Relaxed structures: amorphous SiO2/HfO2 with an oxide layer of 75% Nd and 25% Ge

Each slab has the added oxide between SiO2 below and HfO2 above. Learned potentials melted, quenched and relaxed it. DFT then relaxed only its middle, for up to 12 steps.

A slab (Ge2Hf24Nd6O109Si24), relaxed in r2SCAN:
165
Lattice="10.5 0 0 0 10.5 0 0 0 30" pbc="T T F"
O 0.847 8.879 5.462
O 0.932 1.259 5.677
O 0.265 6.257 5.789
O 2.784 7.264 5.804
Si 1.23 7.497 6.232
Si 0.783 10.255 6.313
O 1.045 3.868 6.382
O 5.348 8.243 6.414
O 8.918 4.305 6.451
O 4.71 5.647 6.542
Si 10.377 4.962 6.695
Si 4.135 7.156 6.661
Si 1.398 2.364 6.806
O 9.794 10.191 6.909
O 8.168 1.87 7.032
O 2.973 2.084 7.108
O 4.761 0.127 7.198
O 6.418 3.913 7.229
O 2.071 10.156 7.331
Si 7.937 3.423 7.406
O 7.31 9.97 7.414
Si 5.804 9.42 7.482
Si 8.584 0.428 7.656
Si 3.33 0.616 7.738
Si 5.347 4.935 7.857
O 1.03 7.616 7.861
O 0.608 2.029 8.187
O 3.703 7.353 8.22
O 10.328 5.417 8.258
O 4.253 4.157 8.767
O 5.888 6.121 8.879
O 8.192 3.64 8.979
Si 0.256 6.779 9.026
O 5.713 8.797 8.986
O 9.165 0.664 9.178
O 3.46 0.611 9.345
Si 4.938 7.411 9.276
O 9.32 7.493 9.431
Si 10.445 1.586 9.576
O 1.193 6.473 10.259
O 1.011 0.743 10.441
O 10.189 2.955 10.442
Si 4.092 3.716 10.355
Si 8.852 3.879 10.413
Si 2.588 1.081 10.621
O 2.804 2.698 10.601
O 5.437 2.886 10.761
O 4.637 7.4 10.849
O 9.096 5.392 10.921
Si 8.752 7.007 10.865
O 7.227 7.326 11.228
O 3.814 4.843 11.447
O 7.92 3.28 11.563
O 6.801 0.953 11.881
Si 6.546 2.543 11.855
O 9.71 7.708 11.94
O 2.998 0.33 12.009
Nd 1.715 5.305 12.039
Si 5.79 7.567 11.998
O 5.654 9.128 12.456
Si 6.57 10.312 13.021
O 5.604 6.575 13.222
Si 0.086 8.073 13.204
O 0.511 9.65 13.198
O 6.215 3.12 13.392
O 1.421 7.207 13.41
Ge 2.17 10.213 13.435
O 1.076 3.559 13.631
O 7.876 9.771 13.735
O 5.73 0.78 14.144
O 9.585 7.693 14.452
O 3.227 9.312 14.505
O 1.859 0.968 14.591
Nd 5.08 4.943 14.598
Si 6.552 2.129 14.695
O 3.588 3.013 14.71
O 2.751 5.31 14.69
Si 2.174 3.774 14.802
O 8.092 1.886 14.869
Nd 10.316 1.823 15.027
O 9.204 4.938 15.273
Si 9.479 6.576 15.62
Nd 2.673 7.419 15.637
Nd 3.955 0.934 15.74
Nd 7.997 9.324 15.929
O 5.833 2.793 15.992
O 1.362 3.364 16.171
O 4.854 6.616 16.235
O 0.423 6.691 16.36
O 8.164 7.003 16.406
O 5.861 10.203 16.469
O 10.03 10.462 16.541
Ge 8.752 4.189 16.79
O 9.493 2.655 17.187
O 7.266 4.49 17.63
O 1.788 8.404 17.876
O 1.547 1.408 18.066
O 4.374 1.456 18.064
O 9.765 5.027 18.081
O 1.872 5.104 18.123
Hf 5.617 6.839 18.057
O 4.416 8.508 18.111
O 6.94 8.493 18.116
O 7.033 1.413 18.197
Hf 0.813 3.337 18.192
O 4.741 4.858 18.223
Hf 0.533 10.068 18.223
Hf 5.794 3.077 18.345
O 9.742 8.406 18.364
Hf 5.829 10.201 18.444
Hf 0.569 6.746 18.467
O 7.213 6.485 19.55
Hf 3.058 1.413 19.646
Hf 3.271 4.98 19.628
Hf 3.143 8.463 19.648
Hf 8.383 1.474 19.693
Hf 8.403 4.88 19.687
Hf 8.255 8.281 19.653
O 9.895 0.088 19.839
O 2.088 3.228 19.791
O 2.018 10.139 19.812
O 7.204 3.261 19.902
O 2.01 6.776 19.927
O 9.825 3.142 19.953
O 4.56 6.734 19.996
O 7.355 10.143 19.951
O 4.569 3.11 20.073
O 9.752 6.591 20.126
O 4.531 10.237 20.105
O 3.426 1.457 21.739
O 8.673 1.455 21.736
O 3.421 4.948 21.741
O 8.67 4.948 21.743
O 3.424 8.447 21.743
O 8.673 8.445 21.741
O 5.95 1.45 21.931
O 0.699 1.451 21.936
O 5.947 4.949 21.939
O 0.696 4.95 21.945
O 0.698 8.448 21.939
O 5.948 8.449 21.936
Hf 4.833 3.199 22.224
Hf 10.083 3.2 22.228
Hf 4.833 6.697 22.225
Hf 10.084 6.699 22.231
Hf 4.836 10.2 22.225
Hf 10.087 10.2 22.223
Hf 2.171 1.45 23.323
Hf 7.42 1.45 23.32
Hf 2.17 4.948 23.328
Hf 7.418 4.948 23.326
Hf 2.169 8.448 23.326
Hf 7.419 8.448 23.324
O 3.462 3.199 23.698
O 6.271 3.198 23.749
O 8.712 3.198 23.7
O 3.461 6.699 23.696
O 8.711 6.699 23.701
O 1.024 10.2 23.749
O 3.464 10.202 23.695
O 6.273 10.201 23.749
O 8.712 10.202 23.69
O 1.021 3.198 23.755
O 1.021 6.701 23.759
O 6.27 6.7 23.752
